Relaxed point defects in DyZnAsO (R-3m)

Each is one defect in a periodic cell, named by the atoms that it adds and removes. Nearby atoms may have rearranged, and its site needn't be the most stable one. Unless it was free, the lattice is the bulk crystal's, which may come from another functional.

Zn in place of one Dy atom (As14Dy13O14Zn15, charge -2, atomic moments summing to 0.6 μB), relaxed in r2SCAN:
56
Lattice="-9.8554 -3.414 0 -7.8843 6.828 0 -1.9711 -1.138 -10.2772" pbc="T T T"
Zn -7.889 -0.013 -9.461
Zn -9.868 -3.425 -9.374
Zn -11.849 -0.069 -9.397
Zn -3.939 -0.001 -9.378
Zn -15.841 0.05 -9.375
Zn -13.714 3.448 -9.398
Zn -9.866 3.413 -9.38
As -7.861 -2.279 -8.636
As -9.864 1.116 -8.629
As -13.801 1.15 -8.598
As -5.935 1.156 -8.614
As -11.827 -2.318 -8.474
As -11.775 4.59 -8.459
As -17.8 1.17 -8.449
Zn -9.834 5.728 -6.566
Dy -13.815 -1.128 -6.523
Dy -9.833 -1.105 -6.526
Dy -5.95 -1.138 -6.525
Dy -11.828 2.243 -6.529
Dy -7.869 2.246 -6.522
Dy -15.745 2.292 -6.529
O -11.827 0.012 -5.991
O -7.887 0.001 -5.986
O -13.813 3.391 -5.989
O -5.884 3.405 -5.985
O -9.491 -3.191 -5.943
O -4.31 0.193 -5.937
O -9.85 2.991 -5.947
O -9.839 5.698 -4.452
O -5.972 -1.203 -4.29
O -13.748 -1.087 -4.285
O -9.881 -1.073 -4.288
O -15.756 2.22 -4.285
O -11.894 2.277 -4.295
O -7.817 2.272 -4.289
Dy -9.848 -3.41 -3.834
Dy -11.826 0.019 -3.764
Dy -7.891 -0.003 -3.755
Dy -3.95 -0.007 -3.835
Dy -13.82 3.393 -3.765
Dy -9.856 3.408 -3.848
Dy -5.891 3.405 -3.763
As -5.9 1.119 -1.798
As -9.861 1.154 -1.778
As -11.804 4.549 -1.806
As -7.908 -2.287 -1.726
As -13.801 1.142 -1.733
As -1.955 1.123 -1.738
As -7.889 4.569 -1.743
Zn -5.89 -1.16 -0.935
Zn -11.828 2.297 -0.897
Zn -7.877 2.279 -0.932
Zn -3.932 2.277 -0.907
Zn -9.859 -1.104 -0.842
Zn -15.767 2.272 -0.823
Zn -9.866 5.685 -0.834

One interstitial Zn atom (As32Dy32O32Zn33, charge +2), relaxed in r2SCAN:
129
Lattice="7.8843 -4.552 -10.2772 0 9.104 -10.2772 7.8843 4.552 10.2772" pbc="T T T"
Dy 7.884 4.545 -16.797
O 7.893 2.269 -16.253
O 5.914 5.694 -16.254
O 9.874 5.697 -16.268
O 7.892 4.554 -14.586
Dy 7.883 2.279 -14.042
Dy 5.913 5.689 -14.044
Dy 9.86 5.695 -14.048
As 7.891 -0.008 -12.018
As 5.917 3.406 -12.022
As 9.86 3.407 -12.016
As 3.945 6.82 -12.018
As 7.887 6.823 -12.018
As 11.834 6.827 -12.02
Zn 7.864 -2.269 -11.157
Zn 5.917 1.141 -11.17
Zn 3.953 4.543 -11.168
Zn 7.88 4.545 -11.168
Zn 11.802 4.571 -11.153
Zn 1.973 7.934 -11.154
Zn 9.86 7.934 -11.154
Zn 13.801 7.966 -11.158
Zn 9.818 1.159 -11.134
Zn 5.915 7.912 -11.135
Zn 7.852 -0.016 -9.407
Zn 5.911 3.41 -9.401
Zn 9.851 3.448 -9.407
Zn 3.91 6.803 -9.408
Zn 7.911 6.803 -9.408
Zn 11.83 6.832 -9.389
As 7.889 -2.275 -8.543
As 5.911 1.145 -8.539
As 9.777 1.188 -8.513
As 3.945 4.549 -8.538
As 7.877 4.549 -8.537
As 11.827 4.551 -8.541
As 5.91 7.87 -8.514
As 1.971 7.973 -8.543
As 9.849 7.973 -8.544
As 13.795 7.97 -8.539
Dy 5.914 -1.143 -6.516
Dy 9.844 -1.14 -6.514
Dy 3.955 2.273 -6.502
Dy 7.873 2.274 -6.502
Dy 11.815 2.28 -6.51
Dy 1.977 5.681 -6.512
Dy 5.915 5.669 -6.5
Dy 9.852 5.681 -6.512
Dy 13.798 5.686 -6.518
Dy 3.942 9.082 -6.513
Dy 7.886 9.081 -6.513
Dy 11.828 9.097 -6.52
O 3.942 -0.001 -5.972
O 7.887 -0.001 -5.972
O 11.838 -0.006 -5.994
O 1.975 3.409 -5.969
O 5.915 3.411 -5.964
O 9.855 3.41 -5.969
O 13.799 3.392 -5.989
O 3.946 6.825 -5.97
O 7.883 6.825 -5.97
O 11.821 6.822 -5.976
O 9.838 10.25 -5.99
O 5.914 10.25 -5.993
O 5.913 -1.127 -4.295
O 9.856 -1.137 -4.31
O 3.954 2.278 -4.281
O 7.873 2.279 -4.282
O 11.824 2.273 -4.307
O 1.985 5.681 -4.293
O 5.914 5.677 -4.281
O 9.842 5.681 -4.293
O 13.798 5.68 -4.309
O 3.944 9.101 -4.309
O 7.882 9.101 -4.309
O 11.818 9.107 -4.309
Dy 3.934 -0.01 -3.767
Dy 7.894 -0.01 -3.768
Dy 11.835 0 -3.772
Dy 1.96 3.414 -3.764
Dy 5.914 3.415 -3.768
Dy 9.868 3.415 -3.764
Dy 13.798 3.414 -3.767
Dy 3.938 6.844 -3.765
Dy 7.889 6.844 -3.765
Dy 11.828 6.832 -3.765
Dy 9.851 10.247 -3.771
Dy 5.913 10.255 -3.773
As 1.918 1.094 -1.762
As 9.919 1.094 -1.763
As 5.917 8.048 -1.763
As 5.92 1.114 -1.684
As 13.801 1.129 -1.74
As 11.826 4.547 -1.74
As 3.939 4.558 -1.689
As 7.897 4.554 -1.686
As 9.857 7.96 -1.739
As 7.884 11.38 -1.742
Zn 3.844 2.216 -0.999
Zn 7.994 2.214 -0.994
Zn 5.919 5.824 -1.004
Zn 11.854 2.286 -0.878
Zn 9.896 5.712 -0.857
Zn 7.915 9.125 -0.874
Zn 5.914 3.422 0.12
Zn 1.937 1.117 0.845
Zn 9.887 1.118 0.845
Zn 5.912 8.009 0.844
Zn 13.795 1.133 0.888
Zn 11.855 4.538 0.871
Zn 9.856 8 0.87
Zn 7.876 11.384 0.888
Zn 5.911 0.968 0.968
Zn 3.796 4.625 0.974
Zn 8.023 4.626 0.978
As 3.939 2.269 1.685
As 7.881 2.27 1.689
As 11.817 2.279 1.736
As 5.909 5.701 1.678
As 7.88 9.104 1.737
As 9.927 5.74 1.764
Dy 5.914 3.408 3.779
Dy 9.868 3.413 3.764
Dy 7.898 6.832 3.767
O 7.874 4.546 4.284
O 5.913 3.413 5.969
O 9.855 3.415 5.968
O 7.887 6.826 5.97
Dy 7.877 4.553 6.506
